Relaxed surfaces of Ba2CoO4 (P21/c)

Miller indices refer to the conventional cell with roughly a = 6.0 Å, b = 7.7 Å, c = 11.8 Å, beta = 118.0°. A slab's termination, or an adsorbate's site, needn't be the most stable one. Unless it was free, the lattice is the bulk crystal's, which may come from another functional.

A (001) slab (16 Ba, 8 Co and 32 O atoms), relaxed in r2SCAN with the first 28 atoms held:
56
Lattice="7.6266 0 0 0 11.9452 0 0 0 24.9655" pbc="T T F"
O 6.228 1.802 10.69
Co 2.104 4.41 10.725
Ba 6.471 4.5 10.718
O 3.866 4.61 10.681
O 6.228 7.775 10.69
Co 2.104 10.382 10.725
Ba 6.471 10.473 10.718
O 3.866 10.583 10.681
O 1.314 5.909 11.32
O 1.314 11.882 11.32
O 1.653 3.003 11.719
O 1.653 8.975 11.719
Ba 3.775 1.292 11.867
Ba 3.775 7.265 11.867
Ba 7.589 1.454 13.099
Ba 7.589 7.426 13.099
O 5.466 5.716 13.246
O 5.466 11.689 13.246
O 5.127 2.81 13.646
O 5.127 8.782 13.646
Ba 2.658 4.219 14.247
Co 5.917 4.309 14.241
Ba 2.658 10.191 14.247
Co 5.917 10.282 14.241
O 2.414 0.944 14.275
O 0.053 4.108 14.284
O 2.414 6.916 14.275
O 0.053 10.081 14.284
Ba 4 4.718 8.048
Ba 4 10.69 8.048
O 5.943 3.12 8.278
O 5.944 9.093 8.278
O 6.216 0.138 8.462
O 6.216 6.111 8.462
O 3.639 1.353 8.988
Co 5.422 1.62 9.039
O 1.568 4.165 9.038
O 3.639 7.326 8.988
Co 5.421 7.593 9.039
O 1.568 10.138 9.038
Ba 0.969 1.538 9.175
Ba 0.969 7.511 9.175
Ba 4.782 1.208 15.79
Ba 4.782 7.181 15.79
Co 1.608 1.126 15.927
O 5.381 4.553 15.927
Co 1.608 7.098 15.927
O 5.381 10.526 15.927
O 7.452 1.393 15.978
O 7.452 7.366 15.978
O 2.403 2.608 16.503
O 2.403 8.581 16.503
O 2.13 5.598 16.688
O 2.13 11.571 16.688
Ba 0.186 4.001 16.917
Ba 0.186 9.974 16.917

A (001) slab (16 Ba, 8 Co and 32 O atoms), relaxed in r2SCAN with the first 28 atoms held:
56
Lattice="7.6266 0 0 0 11.9452 0 0 0 24.9655" pbc="T T F"
Ba 4 4.718 6.798
Ba 4 10.69 6.798
O 5.943 3.12 7.028
O 5.944 9.093 7.028
O 6.216 0.138 7.212
O 6.216 6.111 7.212
O 3.639 1.353 7.738
O 3.639 7.326 7.738
Co 5.422 1.62 7.789
O 1.568 4.165 7.788
Co 5.421 7.593 7.789
O 1.568 10.138 7.788
Ba 0.969 1.538 7.925
Ba 0.969 7.511 7.925
O 6.228 1.802 9.44
O 3.866 4.61 9.431
O 6.228 7.775 9.44
O 3.866 10.583 9.431
Co 2.104 4.41 9.475
Ba 6.471 4.5 9.468
Co 2.104 10.382 9.475
Ba 6.471 10.473 9.468
O 1.314 5.909 10.07
O 1.314 11.882 10.07
O 1.653 3.003 10.469
O 1.653 8.975 10.469
Ba 3.775 1.292 10.617
Ba 3.775 7.265 10.617
Ba 7.563 1.46 11.869
Ba 7.563 7.433 11.869
O 5.394 5.728 12.197
O 5.394 11.7 12.197
O 5.15 2.819 12.462
O 5.15 8.791 12.462
O 2.334 1.035 12.919
O 2.334 7.007 12.919
O 0.139 4.089 13.037
Ba 2.745 4.229 12.968
O 0.139 10.062 13.037
Ba 2.745 10.201 12.968
Co 5.992 4.286 13.09
Co 5.992 10.259 13.09
Co 1.676 1.156 14.622
Ba 4.848 1.174 14.594
Co 1.676 7.128 14.622
Ba 4.848 7.147 14.594
O 7.526 1.386 14.783
O 5.54 4.485 14.8
O 7.526 7.358 14.783
O 5.54 10.458 14.8
O 2.503 2.62 15.209
O 2.503 8.593 15.209
O 2.3 5.63 15.327
O 2.3 11.603 15.327
Ba 0.347 4.028 15.694
Ba 0.347 10 15.694

A (001) slab with CO added as an adsorbate (16 Ba, 1 C, 8 Co and 33 O atoms), relaxed in r2SCAN with the first 28 atoms held:
58
Lattice="7.6266 0 0 0 11.9452 0 0 0 24.9655" pbc="T T F"
Ba 4 4.718 6.798
Ba 4 10.69 6.798
O 5.943 3.12 7.028
O 5.944 9.093 7.028
O 6.216 0.138 7.212
O 6.216 6.111 7.212
O 3.639 1.353 7.738
O 3.639 7.326 7.738
Co 5.422 1.62 7.789
O 1.568 4.165 7.788
Co 5.421 7.593 7.789
O 1.568 10.138 7.788
Ba 0.969 1.538 7.925
Ba 0.969 7.511 7.925
O 6.228 1.802 9.44
O 3.866 4.61 9.431
O 6.228 7.775 9.44
O 3.866 10.583 9.431
Co 2.104 4.41 9.475
Ba 6.471 4.5 9.468
Co 2.104 10.382 9.475
Ba 6.471 10.473 9.468
O 1.314 5.909 10.07
O 1.314 11.882 10.07
O 1.653 3.003 10.469
O 1.653 8.975 10.469
Ba 3.775 1.292 10.617
Ba 3.775 7.265 10.617
Ba 7.559 1.46 11.87
Ba 7.561 7.433 11.863
O 5.403 5.729 12.186
O 5.385 11.7 12.202
O 5.149 2.819 12.465
O 5.153 8.791 12.459
O 2.333 1.05 12.911
O 2.333 6.983 12.921
O 0.136 4.083 13.042
Ba 2.741 4.22 12.982
O 0.142 10.072 13.024
Ba 2.748 10.216 12.953
Co 5.992 4.289 13.088
Co 5.996 10.258 13.089
Co 1.686 1.163 14.619
Ba 4.85 1.165 14.599
Co 1.676 7.142 14.614
Ba 4.853 7.159 14.596
O 7.532 1.352 14.791
O 5.53 4.499 14.794
O 7.524 7.377 14.79
O 5.55 10.451 14.8
O 2.501 2.632 15.207
O 2.502 8.612 15.183
O 2.338 11.618 15.315
O 2.281 5.663 15.374
Ba 0.332 4.022 15.712
Ba 0.361 10.042 15.697
C 0.389 6.663 17.57
O 0.62 7.697 17.966

A (001) slab with CO added as an adsorbate (16 Ba, 1 C, 8 Co and 33 O atoms), relaxed in r2SCAN with the first 28 atoms held:
58
Lattice="7.6266 0 0 0 11.9452 0 0 0 24.9655" pbc="T T F"
Ba 4 4.718 6.798
Ba 4 10.69 6.798
O 5.943 3.12 7.028
O 5.944 9.093 7.028
O 6.216 0.138 7.212
O 6.216 6.111 7.212
O 3.639 1.353 7.738
O 3.639 7.326 7.738
Co 5.422 1.62 7.789
O 1.568 4.165 7.788
Co 5.421 7.593 7.789
O 1.568 10.138 7.788
Ba 0.969 1.538 7.925
Ba 0.969 7.511 7.925
O 6.228 1.802 9.44
O 3.866 4.61 9.431
O 6.228 7.775 9.44
O 3.866 10.583 9.431
Co 2.104 4.41 9.475
Ba 6.471 4.5 9.468
Co 2.104 10.382 9.475
Ba 6.471 10.473 9.468
O 1.314 5.909 10.07
O 1.314 11.882 10.07
O 1.653 3.003 10.469
O 1.653 8.975 10.469
Ba 3.775 1.292 10.617
Ba 3.775 7.265 10.617
Ba 7.564 1.457 11.869
Ba 7.562 7.436 11.867
O 5.397 5.727 12.199
O 5.397 11.701 12.178
O 5.151 2.819 12.464
O 5.149 8.788 12.453
O 2.335 1.027 12.923
O 2.335 7.015 12.924
O 0.141 4.083 13.042
Ba 2.744 4.228 12.97
O 0.133 10.063 13.031
Ba 2.738 10.198 12.969
Co 5.996 4.285 13.092
Co 5.988 10.26 13.077
Co 1.679 1.149 14.627
Ba 4.85 1.173 14.592
Co 1.675 7.133 14.625
Ba 4.855 7.146 14.592
O 7.529 1.373 14.787
O 5.544 4.486 14.802
O 7.526 7.363 14.777
O 5.517 10.465 14.78
O 2.502 2.617 15.208
O 2.507 8.598 15.214
O 2.293 5.632 15.327
O 2.307 11.596 15.333
Ba 0.347 4.021 15.703
Ba 0.317 10.01 15.715
C 2.916 9.788 17.514
O 4.038 9.733 17.649

A (001) slab with CO added as an adsorbate (16 Ba, 1 C, 8 Co and 33 O atoms), relaxed in r2SCAN with the first 28 atoms held:
58
Lattice="7.6266 0 0 0 11.9452 0 0 0 24.9655" pbc="T T F"
Ba 4 4.718 6.798
Ba 4 10.69 6.798
O 5.943 3.12 7.028
O 5.944 9.093 7.028
O 6.216 0.138 7.212
O 6.216 6.111 7.212
O 3.639 1.353 7.738
O 3.639 7.326 7.738
Co 5.422 1.62 7.789
O 1.568 4.165 7.788
Co 5.421 7.593 7.789
O 1.568 10.138 7.788
Ba 0.969 1.538 7.925
Ba 0.969 7.511 7.925
O 6.228 1.802 9.44
O 3.866 4.61 9.431
O 6.228 7.775 9.44
O 3.866 10.583 9.431
Co 2.104 4.41 9.475
Ba 6.471 4.5 9.468
Co 2.104 10.382 9.475
Ba 6.471 10.473 9.468
O 1.314 5.909 10.07
O 1.314 11.882 10.07
O 1.653 3.003 10.469
O 1.653 8.975 10.469
Ba 3.775 1.292 10.617
Ba 3.775 7.265 10.617
O 5.62 5.588 11.754
Ba 7.566 7.395 11.796
Ba 7.522 1.488 11.88
O 5.407 11.592 12.256
O 5.047 2.805 12.587
O 5.17 8.659 12.635
O 2.275 1.056 12.921
O 2.386 7.003 12.894
Co 5.927 4.346 12.992
Ba 2.694 10.184 12.955
O 0.034 3.924 13.122
Ba 2.647 4.209 13.116
O 0.143 9.886 13.171
Co 6.009 10.159 13.174
Ba 4.803 1.025 14.609
Co 1.671 1.18 14.641
O 5.388 4.959 14.576
Co 1.887 7.161 14.585
O 7.509 1.142 14.9
O 5.548 10.34 14.89
Ba 4.895 7.54 15.092
O 2.385 2.675 15.25
O 2.372 8.709 15.242
O 1.624 5.638 15.332
O 2.481 11.696 15.323
Ba 7.615 3.912 15.815
Ba 0.4 10.332 15.898
O 6.796 8.205 17.077
O 6.517 5.986 17.366
C 7.01 7.089 17.598

A (001) slab with CO added as an adsorbate (16 Ba, 1 C, 8 Co and 33 O atoms, net moment 2 μB), relaxed in r2SCAN with the first 28 atoms held:
58
Lattice="7.6266 0 0 0 11.9452 0 0 0 24.9655" pbc="T T F"
Ba 4 4.718 6.798
Ba 4 10.69 6.798
O 5.943 3.12 7.028
O 5.944 9.093 7.028
O 6.216 0.138 7.212
O 6.216 6.111 7.212
O 3.639 1.353 7.738
O 3.639 7.326 7.738
Co 5.422 1.62 7.789
O 1.568 4.165 7.788
Co 5.421 7.593 7.789
O 1.568 10.138 7.788
Ba 0.969 1.538 7.925
Ba 0.969 7.511 7.925
O 6.228 1.802 9.44
O 3.866 4.61 9.431
O 6.228 7.775 9.44
O 3.866 10.583 9.431
Co 2.104 4.41 9.475
Ba 6.471 4.5 9.468
Co 2.104 10.382 9.475
Ba 6.471 10.473 9.468
O 1.314 5.909 10.07
O 1.314 11.882 10.07
O 1.653 3.003 10.469
O 1.653 8.975 10.469
Ba 3.775 1.292 10.617
Ba 3.775 7.265 10.617
Ba 7.604 1.412 11.92
Ba 7.524 7.431 11.866
O 5.404 11.724 12.046
O 5.354 5.76 12.219
O 5.115 8.8 12.348
O 5.159 2.857 12.482
Ba 2.672 10.171 12.792
Ba 2.736 4.408 12.933
O 2.312 7.185 12.924
O 0.046 10.051 12.962
Co 5.906 10.285 12.986
O 0.147 4.187 13.054
Co 5.999 4.331 13.12
O 2.404 0.783 13.292
O 7.443 0.901 14.624
Ba 4.754 1.28 14.553
Ba 4.831 7.256 14.595
Co 1.674 7.394 14.632
Co 1.459 1.534 14.741
O 5.34 10.451 14.67
O 5.56 4.582 14.82
O 7.515 7.337 14.821
O 2.465 2.916 15.043
O 2.332 8.976 15.109
O 2.464 6.009 15.4
Ba 0.146 10.286 15.622
Ba 0.392 4.535 15.807
C 1.175 1.303 16.715
O 1.544 0.183 17.09
O 0.634 2.253 17.28

A (110) slab (48 Ba, 24 Co and 96 O atoms), relaxed in r2SCAN+U:
168
Lattice="11.7635 0 0 -5.6061 18.5719 0 0 0 29.1019" pbc="T T F"
O -0.42 5.647 8.233
O -3.223 14.933 8.233
Ba 3.667 5.939 8.363
Ba 0.864 15.225 8.363
O 6.263 5.445 8.507
O 3.46 14.731 8.507
Ba 0.599 3.373 8.599
Ba -2.204 12.659 8.599
O 6.08 8.334 8.944
O 3.277 17.62 8.944
O 3.071 3.715 9.035
Ba 8.796 4.829 8.963
O 0.268 13 9.035
Ba 5.993 14.116 8.963
O 10.371 2.361 9.601
O 7.568 11.647 9.601
Co 0.182 6.419 9.743
Co 6.255 6.765 9.703
Co -2.621 15.705 9.743
Co 3.452 16.051 9.703
O 1.836 7.174 9.753
O -0.967 16.46 9.753
O 7.554 2.692 9.99
O 4.751 11.978 9.99
Ba 8.517 9.106 10.106
Ba 5.714 18.392 10.106
Ba 6.67 0.105 10.263
Ba 3.867 9.391 10.263
Co 3.157 2.594 10.442
Co 0.354 11.88 10.442
O 4.505 1.475 10.455
O 1.579 1.693 10.513
O -1.044 7.503 10.455
O 1.702 10.761 10.455
O -1.224 10.979 10.513
O -3.847 16.789 10.455
O 7.748 6.527 10.679
O 4.945 15.813 10.679
Co 9.072 2.288 10.841
O 0.356 4.97 10.839
O 4.794 6.518 10.766
Co 6.269 11.574 10.841
O -2.448 14.256 10.839
O 1.99 15.804 10.766
O 9 0.67 11.547
O 6.197 9.956 11.547
Ba 5.992 4.019 11.59
Ba 3.189 13.305 11.59
O 3.29 3.483 12
O 9.366 3.596 12.026
O 0.487 12.769 12
O 6.562 12.882 12.026
Ba 0.312 9.106 12.083
Ba -2.491 18.391 12.083
Ba 2.547 5.986 12.217
Ba -0.256 15.272 12.217
Ba 0.291 2.939 12.518
Ba -2.512 12.225 12.518
Ba 9.655 6.172 12.639
O 8.867 8.762 12.624
Ba 6.852 15.458 12.639
O 6.064 18.048 12.624
O 3.208 8.518 12.725
O 0.405 17.804 12.725
Ba 6.121 7.876 13.053
Ba 3.318 17.162 13.053
O 6.165 2.102 13.276
O 3.362 11.388 13.276
O 0.322 6.937 13.625
O -2.481 16.223 13.625
O 7.379 5.422 13.82
O 4.576 14.708 13.82
Co 6.184 0.487 14
Co 3.381 9.773 14
Co 0.242 0.161 14.234
O 1.825 1.029 14.166
O 4.586 5.669 14.207
Co -2.561 9.447 14.234
O -0.978 10.315 14.166
O 1.783 14.955 14.207
O 1.502 4.401 14.413
O -1.301 13.687 14.413
Ba 8.517 2.834 14.455
Ba 5.714 12.12 14.455
Ba 3.798 2.987 14.647
Ba 0.995 12.273 14.647
O 10.813 1.42 14.689
O 8.01 10.706 14.689
O 7.729 0.152 14.895
O -1.274 4.792 14.936
Co 0.309 5.66 14.868
O 4.926 9.438 14.895
O -4.077 14.078 14.935
Co -2.494 14.946 14.868
Co 6.131 5.334 15.102
Co 3.328 14.62 15.102
O 4.936 0.399 15.282
O 2.133 9.685 15.282
O 9.19 8.17 15.477
O 6.387 17.456 15.477
O 6.15 3.719 15.826
O 3.347 13.005 15.826
Ba 3.391 7.231 16.049
Ba 0.588 16.517 16.049
O 6.304 6.589 16.377
O 3.501 15.875 16.377
O 0.645 6.344 16.478
Ba -0.143 8.935 16.463
O -2.158 15.63 16.478
Ba -2.946 18.221 16.463
Ba 0.26 2.882 16.584
Ba -2.543 12.168 16.584
Ba 6.965 9.12 16.885
Ba 4.162 18.406 16.885
Ba 9.2 6.001 17.019
Ba 6.397 15.287 17.019
O 2.949 2.225 17.076
O 9.025 2.338 17.102
O 0.146 11.511 17.076
O 6.222 11.624 17.102
Ba 6.323 1.802 17.512
Ba 3.52 11.088 17.511
O 3.315 5.15 17.555
O 0.512 14.437 17.555
O 0.196 0.851 18.263
Co 3.243 3.532 18.261
O 4.718 8.589 18.336
O -2.607 10.137 18.263
Co 0.44 12.818 18.261
O 1.915 17.875 18.336
O 1.764 8.58 18.423
O -1.039 17.866 18.423
O -1.028 4.128 18.588
O 7.809 4.346 18.646
O -1.208 7.604 18.647
O -3.831 13.414 18.589
O 5.006 13.632 18.646
O -4.011 16.89 18.647
Co 9.158 3.227 18.659
Co 6.355 12.513 18.659
Ba 5.645 5.716 18.839
Ba 2.842 15.002 18.839
Ba 0.995 6.001 18.995
Ba -1.808 15.287 18.996
O 4.761 3.129 19.112
O 1.958 12.415 19.112
O 7.676 7.933 19.349
O 4.873 17.218 19.349
Co 3.257 8.341 19.399
Co -2.434 8.688 19.358
Co 0.454 17.627 19.399
Co -5.237 17.974 19.358
O 1.944 3.46 19.5
O -0.859 12.746 19.5
Ba 3.519 0.991 20.139
O 9.244 2.106 20.067
Ba 0.716 10.277 20.139
O 6.441 11.392 20.067
O 3.431 6.773 20.158
O 0.628 16.059 20.158
Ba -0.047 2.448 20.503
Ba -2.85 11.734 20.503
O 6.052 0.376 20.595
O 3.249 9.662 20.595
Ba 5.845 9.168 20.739
Ba 3.042 18.454 20.739
O 0.972 0.174 20.869
O -1.831 9.46 20.869

A (001) slab (16 Ba, 8 Co and 32 O atoms), relaxed in r2SCAN+U with the first 28 atoms held:
56
Lattice="7.6271 0 0 0 11.9855 0 0 0 24.981" pbc="T T F"
O 6.231 1.83 10.689
Co 2.111 4.421 10.736
Ba 6.469 4.52 10.725
O 3.872 4.631 10.675
O 6.231 7.822 10.689
Co 2.111 10.413 10.736
Ba 6.469 10.512 10.725
O 3.872 10.624 10.675
O 1.319 5.924 11.325
O 1.319 11.917 11.325
O 1.676 3.021 11.752
O 1.676 9.013 11.752
Ba 3.784 1.29 11.882
Ba 3.784 7.283 11.882
Ba 7.597 1.461 13.099
Ba 7.597 7.454 13.099
O 5.49 5.723 13.229
O 5.49 11.716 13.229
O 5.133 2.82 13.656
O 5.133 8.813 13.656
Co 5.924 4.323 14.245
Co 5.924 10.316 14.245
O 2.418 0.921 14.292
O 0.058 4.112 14.306
Ba 2.656 4.224 14.256
O 2.418 6.914 14.292
O 0.058 10.105 14.306
Ba 2.656 10.217 14.256
Ba 4 4.746 8.05
Ba 4 10.739 8.05
O 5.927 3.136 8.271
O 5.927 9.129 8.271
O 6.216 0.15 8.471
O 6.216 6.143 8.471
O 3.636 1.354 9.008
Co 5.418 1.636 9.043
O 3.636 7.347 9.008
Co 5.418 7.628 9.043
O 1.56 4.167 9.056
O 1.56 10.16 9.056
Ba 0.971 1.539 9.183
Ba 0.971 7.532 9.183
Ba 4.785 1.212 15.798
Ba 4.785 7.205 15.798
Co 1.604 1.116 15.938
O 5.373 4.577 15.925
Co 1.604 7.108 15.938
O 5.373 10.57 15.925
O 7.45 1.397 15.973
O 7.45 7.39 15.973
O 2.403 2.601 16.51
O 2.403 8.594 16.51
O 2.113 5.608 16.71
O 2.114 11.6 16.71
Ba 0.187 3.998 16.931
Ba 0.187 9.99 16.931

A (10-1) slab (32 Ba, 16 Co and 64 O atoms), relaxed in r2SCAN+U:
112
Lattice="7.6271 0 0 0 20.8179 0 0 0 27.7696" pbc="T T F"
O 1.169 8.383 8.146
O 1.169 18.792 8.146
O 4.973 6.438 8.19
O 4.973 16.846 8.19
O 7.622 5.436 9.162
Ba 2.469 6.323 9.181
Ba 6.334 8.538 9.165
O 7.622 15.845 9.162
Ba 2.468 16.733 9.181
Ba 6.334 18.946 9.165
O 1.485 0.692 9.398
Co 5.844 5.519 9.402
Co 1.94 9.374 9.371
O 1.484 11.101 9.398
Co 5.844 15.928 9.402
Co 1.94 19.783 9.371
O 3.734 9.183 9.495
O 3.734 19.592 9.495
Ba 3.907 1.557 9.697
Ba 0.057 2.868 9.659
O 5.222 3.862 9.736
Ba 3.907 11.965 9.697
Ba 0.056 13.277 9.659
O 5.222 14.271 9.736
O 6.254 1.051 10.851
O 2.297 3.146 10.941
O 5.549 6.551 10.903
O 1.264 8.624 10.906
O 6.254 11.46 10.851
O 2.296 13.554 10.941
O 5.549 16.96 10.903
O 1.264 19.033 10.906
O 2.376 5.849 11.97
O 2.376 16.258 11.97
O 3.744 0.509 12.184
O 3.744 10.918 12.184
Ba 1.107 0.459 12.288
Co 1.765 4.189 12.287
Ba 3.784 8.153 12.276
Ba 1.107 10.868 12.288
Co 1.765 14.598 12.286
Ba 3.784 18.562 12.275
Co 5.507 0.565 12.418
O 7.612 4.116 12.427
Ba 4.949 4.219 12.392
Co 5.507 10.973 12.418
O 7.612 14.526 12.427
Ba 4.949 14.628 12.392
Ba 7.578 6.981 12.599
Ba 7.578 17.39 12.599
O 6.207 9.362 12.81
O 6.207 19.771 12.81
O 5.94 1.659 13.757
O 2.539 3.693 13.827
O 5.94 12.068 13.757
O 2.539 14.102 13.827
O 5.088 6.434 13.942
O 5.088 16.843 13.942
O 1.687 8.467 14.013
O 1.688 18.876 14.013
O 1.421 0.764 14.96
O 1.421 11.173 14.96
Ba 0.049 3.145 15.171
Ba 0.049 13.554 15.17
O 0.015 6.01 15.343
O 0.015 16.419 15.343
Ba 2.678 5.907 15.378
Co 2.12 9.562 15.352
Ba 2.678 16.317 15.377
Co 2.12 19.971 15.352
Ba 3.843 1.973 15.494
Co 5.862 5.937 15.483
Ba 6.52 9.668 15.482
Ba 3.843 12.383 15.494
Co 5.862 16.346 15.483
Ba 6.52 20.076 15.482
O 3.883 9.618 15.585
O 3.883 20.027 15.586
O 5.251 4.278 15.8
O 5.251 14.687 15.799
O 5.331 6.982 16.829
O 5.33 17.39 16.829
O 6.363 1.503 16.864
O 2.078 3.575 16.867
O 1.373 9.075 16.918
O 6.364 11.912 16.864
O 2.079 13.984 16.867
O 1.373 19.484 16.918
O 2.405 6.265 18.034
O 2.405 16.674 18.034
Ba 7.571 7.258 18.111
Ba 3.72 8.57 18.073
Ba 7.571 17.667 18.111
Ba 3.72 18.979 18.073
O 3.893 0.943 18.275
O 3.893 11.352 18.274
Co 5.687 0.752 18.398
Co 1.784 4.608 18.368
O 6.143 9.435 18.371
Co 5.687 11.161 18.398
Co 1.784 15.016 18.367
O 6.142 19.843 18.371
Ba 1.293 1.589 18.605
Ba 5.159 3.803 18.588
O 0.006 4.69 18.608
Ba 1.293 11.998 18.604
Ba 5.159 14.212 18.588
O 0.005 15.099 18.608
O 6.459 1.743 19.624
O 2.655 3.689 19.58
O 6.459 12.153 19.624
O 2.654 14.098 19.58

A (010) slab (32 Ba, 16 Co and 64 O atoms), relaxed in r2SCAN+U:
112
Lattice="11.7635 0 0 -5.6061 10.5936 0 0 0 31.1706" pbc="T T F"
O 9.204 4.077 8.019
O 6.375 9.394 8.026
Ba -0.266 5.141 8.118
Ba -3.105 10.47 8.112
Ba 6.359 1.852 9.249
O 1.999 5.03 9.269
Ba 3.53 7.234 9.258
O -0.857 10.301 9.28
O 2.119 1.989 9.385
O 4.602 3.698 9.407
O -0.624 7.261 9.402
O 1.784 9.098 9.412
Co 9.102 3.581 9.695
Co 6.292 8.876 9.698
Co 2.898 3.559 9.883
Co 0.089 8.862 9.896
O 8.92 1.839 10.081
O 6.116 7.13 10.057
O -1.04 4.098 10.367
O -3.857 9.403 10.37
Ba -0.181 1.538 10.676
O 7.817 4.402 10.654
Ba -2.968 6.848 10.668
O 4.993 9.674 10.662
Ba 3.519 0.31 11.732
O 6.033 1.56 11.733
O 2.91 3.669 11.681
Ba 5.439 4.989 11.665
Ba 0.725 5.603 11.723
O 3.227 6.881 11.73
O 0.104 8.964 11.692
Ba 2.633 10.296 11.707
Ba 8.929 3.573 12.97
Ba 6.124 8.862 12.979
O 1.235 0.755 13.078
O -1.561 6.059 13.07
O 10.212 1.232 13.164
O 7.415 6.53 13.153
Co 5.918 1.794 13.498
O 0.244 3.528 13.457
Co 3.117 7.09 13.498
O -2.559 8.828 13.466
Co 0.018 1.806 13.872
O 6.105 3.523 13.872
Co -2.782 7.103 13.868
O 3.295 8.815 13.9
O 4.321 1.261 14.158
O 1.522 6.545 14.153
O 7.112 0.742 14.318
Ba 3.019 3.63 14.338
O 4.317 6.041 14.309
Ba 0.21 8.914 14.347
O 8.887 3.722 15.542
O 6.084 9.03 15.548
Ba 9.408 0.2 15.612
O 0.074 1.575 15.628
Ba -0.447 5.097 15.558
Ba 6.608 5.487 15.603
O -2.729 6.861 15.622
Ba -3.253 10.403 15.568
Ba 5.942 1.667 16.832
Ba 3.144 6.976 16.823
O 1.848 4.555 16.853
O -0.962 9.85 16.862
O 4.639 4.036 17.012
O 1.832 9.345 17.018
O 2.855 1.774 17.298
Co 8.942 3.491 17.298
O 0.059 7.076 17.27
Co 6.137 8.787 17.303
O 8.716 1.769 17.713
Co 3.042 3.503 17.673
O 5.913 7.062 17.705
Co 0.238 8.8 17.672
O -1.252 4.065 18.006
O -4.06 9.36 18.018
O 7.725 4.542 18.092
O 4.915 9.831 18.1
Ba 0.031 1.724 18.201
Ba -2.77 7.028 18.191
O 2.927 3.737 19.438
Ba 5.442 4.987 19.439
O 0.127 9.01 19.441
Ba 2.629 10.287 19.447
Ba 3.522 0.307 19.505
O 6.05 1.628 19.49
Ba 0.721 5.595 19.463
O 3.251 6.927 19.479
O 1.144 0.895 20.516
Ba 9.141 3.758 20.494
O -1.639 6.216 20.508
Ba 6.322 9.042 20.503
O 10 1.198 20.804
O 7.211 6.488 20.8
O 0.04 3.458 21.09
O -2.761 8.76 21.114
Co 6.063 1.738 21.287
Co 3.266 7.028 21.275
Co -0.142 1.716 21.476
Co -2.937 7.015 21.473
O 4.359 1.599 21.764
O 6.842 3.307 21.785
O 1.571 6.792 21.759
O 3.979 8.629 21.768
O 6.962 0.267 21.902
Ba 2.602 3.445 21.922
O 4.212 5.59 21.89
Ba -0.176 8.656 21.913
Ba 9.226 0.156 23.053
Ba 6.46 5.42 23.058
O -3.02 6.496 23.145
O -0.243 1.219 23.152

A (011) slab (32 Ba, 16 Co and 64 O atoms), relaxed in r2SCAN+U with the first 44 atoms held:
112
Lattice="11.9855 0 0 5.5022 12.8949 0 0 0 27.6694" pbc="T T F"
Co 4.421 3.944 11.633
Co 10.413 3.944 11.633
Ba 4.702 0.632 11.913
Ba 10.695 0.632 11.913
O 5.924 4.888 11.923
O 11.917 4.888 11.923
Ba 7.454 7.115 11.962
Ba 13.446 7.115 11.962
O 10.573 10.777 12.237
O 16.566 10.777 12.237
Ba 7.271 10.946 12.408
Ba 13.263 10.946 12.408
Co 4.323 9.029 12.633
Co 10.316 9.029 12.633
O 4.163 3.042 13.181
O 10.156 3.042 13.181
Ba 1.473 3.154 13.394
Ba 7.466 3.154 13.394
O 5.723 8.467 13.584
O 11.716 8.467 13.584
O 8.813 9.022 13.62
O 14.806 9.022 13.62
O 3.173 0.001 14.05
O 9.165 0.001 14.05
O 0.27 0.556 14.086
O 6.262 0.556 14.086
Ba 4.52 5.868 14.275
Ba 10.512 5.868 14.275
O 7.822 5.98 14.488
O 13.815 5.98 14.488
Co 7.172 12.888 15.037
Co 13.165 12.888 15.037
Ba 10.217 10.971 15.261
Ba 16.21 10.971 15.261
O 6.914 11.141 15.432
O 12.907 11.141 15.432
Ba 4.532 1.907 15.708
Ba 10.525 1.907 15.708
O 6.062 4.135 15.747
O 12.054 4.135 15.747
Ba 7.283 8.39 15.756
Ba 13.276 8.39 15.756
Co 7.565 5.078 16.036
Co 13.558 5.078 16.036
O 8.738 8.564 8.077
O 14.73 8.573 8.073
O 5.644 8.702 8.199
O 11.636 8.699 8.2
Ba 4.333 1.265 8.294
Ba 10.322 1.267 8.294
O 1.739 1.786 8.389
O 7.728 1.785 8.388
Co 7.211 8.356 8.932
Co 13.205 8.358 8.931
Ba 4.265 6.758 8.975
Ba 10.262 6.753 8.978
O 7.117 6.549 9.358
O 13.123 6.55 9.355
Ba 10.073 10.294 9.521
Ba 16.068 10.297 9.521
O 5.446 12.679 9.599
O 11.439 12.676 9.6
Co 1.488 0.667 9.783
Co 7.479 0.667 9.784
Ba 7.285 3.988 9.755
Ba 13.283 3.988 9.755
O 8.514 12.62 9.95
O 14.506 12.622 9.951
O 4.593 3.052 10.062
O 10.587 3.055 10.06
O 7.37 9.328 10.46
O 13.363 9.328 10.461
O 1.297 1.712 11.24
O 7.288 1.713 11.24
O 4.13 8.014 11.189
O 10.124 8.013 11.19
O 2.968 4.951 11.543
O 8.961 4.951 11.54
O 3.025 4.072 16.127
O 9.017 4.071 16.129
O 4.696 7.311 16.429
O 10.691 7.309 16.429
O 1.863 1.009 16.48
O 7.855 1.01 16.48
O 10.117 12.589 17.209
O 16.111 12.59 17.209
O 7.391 5.968 17.609
O 13.385 5.97 17.608
O 8.975 9.296 17.718
O 14.967 9.298 17.719
Ba 4.695 5.035 17.915
Ba 10.693 5.034 17.914
Co 4.505 8.356 17.886
Co 10.499 8.355 17.886
O 6.049 9.238 18.07
O 12.041 9.242 18.069
Ba 7.413 11.621 18.149
Ba 13.407 11.624 18.148
O 4.855 2.473 18.314
O 10.861 2.473 18.312
Co 4.773 0.665 18.738
Co 10.768 0.667 18.738
Ba 1.728 2.265 18.695
Ba 7.716 2.269 18.692
O 4.254 7.237 19.281
O 10.25 7.237 19.281
Ba 7.657 7.756 19.376
Ba 13.646 7.758 19.375
O 0.349 0.32 19.471
O 6.342 0.323 19.469
O 3.248 0.449 19.596
O 9.24 0.459 19.593
